Relaxed structures: Pnma IrGe(001) on F-43m BN(100)

2 cells of IrGe(001) on 6 of BN(100), with [010] along [001]; the film is strained by +1.7% and −2.6% in the plane and +0.6% along its normal. The learned potential PET-MAD placed the film on the substrate, for up to three pairs of terminations. DFT then relaxed up to 6 Å on each side of the interface, with the rest of the substrate held and the rest of the film rigid, and the same atoms of each slab alone.

The strained slab of Pnma IrGe(001) alone (16 Ge and 16 Ir atoms), relaxed in r2SCAN+rVV10:
32
Lattice="2.5531 2.5531 0 -7.6592 7.6592 0 0 0 25.6" pbc="T T F"
Ge 1.03 3.661 7.219
Ge -2.799 7.49 7.219
Ir 0.87 1.268 7.914
Ir -2.959 5.097 7.914
Ir -1.079 3.216 8.346
Ir -4.908 7.046 8.346
Ge -0.923 5.614 9.169
Ge -4.753 9.444 9.169
Ge 0.136 2.005 10.172
Ge -3.694 5.834 10.172
Ir 0.257 4.439 10.971
Ir -3.572 8.269 10.971
Ir 2.17 2.523 11.477
Ir -1.66 6.353 11.477
Ge -1.753 3.897 12.299
Ge -5.583 7.727 12.299
Ge 0.969 3.709 13.309
Ge -2.861 7.538 13.309
Ir 0.883 1.246 14.12
Ir -2.946 5.076 14.12
Ir -1.035 3.16 14.644
Ir -4.865 6.989 14.644
Ge -0.923 5.604 15.444
Ge -4.753 9.433 15.444
Ge 0.148 1.988 16.448
Ge -3.681 5.818 16.448
Ir 0.283 4.407 17.259
Ir -3.546 8.236 17.259
Ir 2.176 2.515 17.705
Ir -1.654 6.345 17.705
Ge -1.79 3.925 18.4
Ge -5.62 7.754 18.4
